Relaxed structures: Fm-3m MgSe(100) on Cmc21 Rb2S3(110)

10 cells of MgSe(100) on 3 of Rb2S3(110), with [011] along [001]; the film is strained by −0.6% and −0.9% in the plane and +0.7% along its normal. The learned potential PET-MAD placed the film on the substrate, for up to three pairs of terminations. DFT then relaxed up to 6 Å on each side of the interface, with the rest of the substrate held and the rest of the film rigid, and the same atoms of each slab alone.

The interface (70 Mg, 36 Rb, 54 S and 70 Se atoms), relaxed in r2SCAN+rVV10:
230
Lattice="0 7.6384 0 -19.1627 0 0 0 0 50.4" pbc="T T F"
Rb -18.417 0.175 7.085
Rb -12.03 0.175 7.085
Rb -5.642 0.175 7.085
S -15.215 0.984 7.051
S -8.827 0.984 7.051
S -2.44 0.984 7.051
S -16.32 2.272 8.246
S -9.932 2.272 8.246
S -3.544 2.272 8.246
Rb -15.512 5.792 8.872
Rb -9.125 5.792 8.872
Rb -2.737 5.792 8.872
S -18.693 5.084 9.11
S -12.306 5.084 9.11
S -5.918 5.084 9.11
S -16.92 1.218 9.947
S -10.532 1.218 9.947
S -4.144 1.218 9.947
Rb -13.709 2.099 10.085
Rb -7.321 2.099 10.085
Rb -0.934 2.099 10.085
S -12.883 6.232 10.759
S -6.495 6.232 10.759
S -0.108 6.232 10.759
S -14.236 5.061 11.844
S -7.848 5.061 11.844
S -1.461 5.061 11.844
Rb -17.432 3.839 12.116
Rb -11.044 3.839 12.116
Rb -4.657 3.839 12.116
Rb -16.229 0.02 12.982
Rb -9.841 0.02 12.982
Rb -3.453 0.02 12.982
S -13.011 1.253 13.24
S -6.624 1.253 13.24
S -0.236 1.253 13.24
S -14.355 2.417 14.331
S -7.967 2.417 14.331
S -1.579 2.417 14.331
Rb -13.503 5.951 14.944
Rb -7.115 5.951 14.944
Rb -0.728 5.951 14.944
S -16.67 5.072 15.204
S -10.283 5.072 15.204
S -3.895 5.072 15.204
S -14.962 1.253 15.951
S -8.575 1.253 15.951
S -2.187 1.253 15.951
Rb -18.13 2.132 16.211
Rb -11.742 2.132 16.211
Rb -5.355 2.132 16.211
S -17.278 6.236 16.824
S -10.891 6.236 16.824
S -4.503 6.236 16.824
S -18.622 5.072 17.915
S -12.234 5.072 17.915
S -5.846 5.072 17.915
Rb -15.404 3.839 18.173
Rb -9.017 3.839 18.173
Rb -2.629 3.839 18.173
Rb -7.872 0.011 18.91
Rb -1.437 0.032 19.015
Rb -14.221 0.055 19.027
S -4.527 1.263 19.308
S -17.377 1.28 19.368
S -10.99 1.294 19.384
S -5.999 2.363 20.307
S -18.779 2.419 20.428
S -12.377 2.433 20.462
S -8.447 5.062 21.042
Rb -11.532 5.998 21.021
Rb -5.213 5.954 20.974
Rb -17.951 5.947 21.066
S -14.76 5.072 21.196
S -2.059 5.125 21.267
S -6.732 1.08 21.789
S -13.046 1.205 22.023
S -0.288 1.196 21.988
Rb -3.502 1.866 22.43
Rb -16.221 1.918 22.459
Rb -9.853 1.863 22.521
S -8.746 6.195 22.763
S -15.273 6.161 22.895
S -2.623 6.185 22.969
Rb -6.8 3.744 23.484
Rb -0.559 3.889 23.844
Rb -13.03 4.019 23.776
S -4.013 4.925 23.92
S -16.459 4.858 24.043
S -9.646 4.904 24.158
Mg -4.531 5.176 26.535
Mg -16.159 5.143 26.579
Mg -8.616 5.17 26.6
Se -6.59 7.041 26.638
Se -10.491 3.168 26.748
Se -6.56 3.211 26.719
Se -14.223 7.026 26.706
Se -18.086 3.197 26.756
Se -14.228 3.18 26.796
Se -2.662 3.174 26.777
Se -18.102 7.059 26.761
Se -10.459 7.122 26.838
Se -2.698 7.096 26.759
Mg -16.16 1.285 27.037
Mg -12.369 1.287 27.049
Mg -8.466 1.298 27.019
Mg -4.684 1.295 27.007
Mg -0.798 1.29 27.056
Mg -12.285 5.177 27.112
Mg -0.838 5.185 27.124
Mg -6.58 6.975 29.43
Mg -18.058 3.229 29.54
Mg -14.261 3.23 29.547
Mg -10.397 3.207 29.527
Mg -2.765 3.208 29.521
Mg -6.571 3.277 29.498
Se -16.162 5.121 29.528
Se -8.511 5.122 29.504
Se -4.646 5.127 29.505
Mg -18.057 7.019 29.527
Mg -14.265 7.01 29.518
Mg -2.774 7.042 29.529
Mg -10.386 7.056 29.546
Se -16.158 1.3 29.623
Se -8.463 1.321 29.614
Se -4.687 1.304 29.605
Se -12.348 1.307 29.653
Se -0.818 1.306 29.653
Se -12.326 5.124 29.656
Se -0.831 5.125 29.66
Mg -16.16 1.308 32.325
Mg -12.327 1.308 32.325
Mg -8.495 1.308 32.325
Mg -4.662 1.308 32.325
Mg -0.829 1.308 32.325
Se -18.076 3.217 32.325
Se -14.243 3.217 32.325
Se -10.411 3.217 32.325
Se -6.578 3.217 32.325
Se -2.746 3.217 32.325
Mg -16.16 5.127 32.325
Mg -12.327 5.127 32.325
Mg -8.495 5.127 32.325
Mg -4.662 5.127 32.325
Mg -0.829 5.127 32.325
Se -18.076 7.036 32.325
Se -14.243 7.036 32.325
Se -10.411 7.036 32.325
Se -6.578 7.036 32.325
Se -2.746 7.036 32.325
Se -16.16 1.308 35.068
Se -12.327 1.308 35.068
Se -8.495 1.308 35.068
Se -4.662 1.308 35.068
Se -0.829 1.308 35.068
Mg -18.076 3.217 35.068
Mg -14.243 3.217 35.068
Mg -10.411 3.217 35.068
Mg -6.578 3.217 35.068
Mg -2.746 3.217 35.068
Se -16.16 5.127 35.068
Se -12.327 5.127 35.068
Se -8.495 5.127 35.068
Se -4.662 5.127 35.068
Se -0.829 5.127 35.068
Mg -18.076 7.036 35.068
Mg -14.243 7.036 35.068
Mg -10.411 7.036 35.068
Mg -6.578 7.036 35.068
Mg -2.746 7.036 35.068
Mg -16.16 1.308 37.811
Mg -12.327 1.308 37.811
Mg -8.495 1.308 37.811
Mg -4.662 1.308 37.811
Mg -0.829 1.308 37.811
Se -18.076 3.217 37.811
Se -14.243 3.217 37.811
Se -10.411 3.217 37.811
Se -6.578 3.217 37.811
Se -2.746 3.217 37.811
Mg -16.16 5.127 37.811
Mg -12.327 5.127 37.811
Mg -8.495 5.127 37.811
Mg -4.662 5.127 37.811
Mg -0.829 5.127 37.811
Se -18.076 7.036 37.811
Se -14.243 7.036 37.811
Se -10.411 7.036 37.811
Se -6.578 7.036 37.811
Se -2.746 7.036 37.811
Se -16.16 1.304 40.512
Se -12.328 1.304 40.512
Se -8.495 1.304 40.512
Se -4.662 1.304 40.512
Se -0.83 1.304 40.512
Se -16.16 5.123 40.512
Se -12.328 5.123 40.512
Se -8.495 5.123 40.512
Se -4.662 5.123 40.512
Se -0.83 5.123 40.512
Mg -18.075 3.217 40.62
Mg -14.243 3.217 40.62
Mg -10.41 3.217 40.62
Mg -6.578 3.217 40.62
Mg -2.745 3.217 40.62
Mg -18.075 7.036 40.62
Mg -14.243 7.036 40.62
Mg -10.41 7.036 40.62
Mg -6.578 7.036 40.62
Mg -2.745 7.036 40.62
Mg -16.163 1.306 43.15
Mg -12.33 1.306 43.15
Mg -8.498 1.306 43.15
Mg -4.665 1.306 43.15
Mg -0.833 1.306 43.15
Mg -16.163 5.125 43.15
Mg -12.33 5.125 43.15
Mg -8.498 5.125 43.15
Mg -4.665 5.125 43.15
Mg -0.833 5.125 43.15
Se -18.078 3.213 43.368
Se -14.246 3.213 43.368
Se -10.413 3.213 43.368
Se -6.581 3.213 43.368
Se -2.748 3.213 43.368
Se -18.078 7.032 43.368
Se -14.246 7.032 43.368
Se -10.413 7.032 43.368
Se -6.581 7.032 43.368
Se -2.748 7.032 43.368

The strained slab of Fm-3m MgSe(100) alone (70 Mg and 70 Se atoms), relaxed in r2SCAN+rVV10:
140
Lattice="0 7.6384 0 -19.1627 0 0 0 0 30.24" pbc="T T F"
Se -18.082 3.211 6.797
Se -14.249 3.211 6.797
Se -10.417 3.211 6.797
Se -6.584 3.211 6.797
Se -2.752 3.211 6.797
Se -18.082 7.03 6.797
Se -14.249 7.03 6.797
Se -10.417 7.03 6.797
Se -6.584 7.03 6.797
Se -2.752 7.03 6.797
Mg -16.166 1.302 7.038
Mg -12.334 1.302 7.038
Mg -8.501 1.302 7.038
Mg -4.669 1.302 7.038
Mg -0.836 1.302 7.038
Mg -16.166 5.121 7.038
Mg -12.334 5.121 7.038
Mg -8.501 5.121 7.038
Mg -4.669 5.121 7.038
Mg -0.836 5.121 7.038
Mg -18.082 3.212 9.566
Mg -14.249 3.212 9.566
Mg -10.417 3.212 9.566
Mg -6.584 3.212 9.566
Mg -2.752 3.212 9.566
Mg -18.082 7.031 9.566
Mg -14.249 7.031 9.566
Mg -10.417 7.031 9.566
Mg -6.584 7.031 9.566
Mg -2.752 7.031 9.566
Se -16.166 1.302 9.662
Se -12.333 1.302 9.662
Se -8.501 1.302 9.662
Se -4.668 1.302 9.662
Se -0.836 1.302 9.662
Se -16.166 5.121 9.662
Se -12.333 5.121 9.662
Se -8.501 5.121 9.662
Se -4.668 5.121 9.662
Se -0.836 5.121 9.662
Mg -16.165 1.303 12.376
Mg -12.332 1.303 12.376
Mg -8.5 1.303 12.376
Mg -4.667 1.303 12.376
Mg -0.835 1.303 12.376
Se -18.081 3.212 12.376
Se -14.248 3.212 12.376
Se -10.416 3.212 12.376
Se -6.583 3.212 12.376
Se -2.751 3.212 12.376
Mg -16.165 5.122 12.376
Mg -12.332 5.122 12.376
Mg -8.5 5.122 12.376
Mg -4.667 5.122 12.376
Mg -0.835 5.122 12.376
Se -18.081 7.032 12.376
Se -14.248 7.032 12.376
Se -10.416 7.032 12.376
Se -6.583 7.032 12.376
Se -2.751 7.032 12.376
Se -16.165 1.303 15.119
Se -12.332 1.303 15.119
Se -8.5 1.303 15.119
Se -4.667 1.303 15.119
Se -0.835 1.303 15.119
Mg -18.081 3.212 15.119
Mg -14.248 3.212 15.119
Mg -10.416 3.212 15.119
Mg -6.583 3.212 15.119
Mg -2.751 3.212 15.119
Se -16.165 5.122 15.119
Se -12.332 5.122 15.119
Se -8.5 5.122 15.119
Se -4.667 5.122 15.119
Se -0.835 5.122 15.119
Mg -18.081 7.032 15.119
Mg -14.248 7.032 15.119
Mg -10.416 7.032 15.119
Mg -6.583 7.032 15.119
Mg -2.751 7.032 15.119
Mg -16.165 1.303 17.862
Mg -12.332 1.303 17.862
Mg -8.5 1.303 17.862
Mg -4.667 1.303 17.862
Mg -0.835 1.303 17.862
Se -18.081 3.212 17.862
Se -14.248 3.212 17.862
Se -10.416 3.212 17.862
Se -6.583 3.212 17.862
Se -2.751 3.212 17.862
Mg -16.165 5.122 17.862
Mg -12.332 5.122 17.862
Mg -8.5 5.122 17.862
Mg -4.667 5.122 17.862
Mg -0.835 5.122 17.862
Se -18.081 7.032 17.862
Se -14.248 7.032 17.862
Se -10.416 7.032 17.862
Se -6.583 7.032 17.862
Se -2.751 7.032 17.862
Se -16.165 1.299 20.563
Se -12.333 1.299 20.563
Se -8.5 1.299 20.563
Se -4.668 1.299 20.563
Se -0.835 1.299 20.563
Se -16.165 5.119 20.563
Se -12.333 5.119 20.563
Se -8.5 5.119 20.563
Se -4.668 5.119 20.563
Se -0.835 5.119 20.563
Mg -18.08 3.212 20.671
Mg -14.248 3.212 20.671
Mg -10.415 3.212 20.671
Mg -6.583 3.212 20.671
Mg -2.75 3.212 20.671
Mg -18.08 7.031 20.671
Mg -14.248 7.031 20.671
Mg -10.415 7.031 20.671
Mg -6.583 7.031 20.671
Mg -2.75 7.031 20.671
Mg -16.168 1.301 23.201
Mg -12.335 1.301 23.201
Mg -8.503 1.301 23.201
Mg -4.67 1.301 23.201
Mg -0.838 1.301 23.201
Mg -16.168 5.12 23.201
Mg -12.335 5.12 23.201
Mg -8.503 5.12 23.201
Mg -4.67 5.12 23.201
Mg -0.838 5.12 23.201
Se -18.083 3.208 23.42
Se -14.251 3.208 23.42
Se -10.418 3.208 23.42
Se -6.586 3.208 23.42
Se -2.753 3.208 23.42
Se -18.083 7.027 23.42
Se -14.251 7.027 23.42
Se -10.418 7.027 23.42
Se -6.586 7.027 23.42
Se -2.753 7.027 23.42
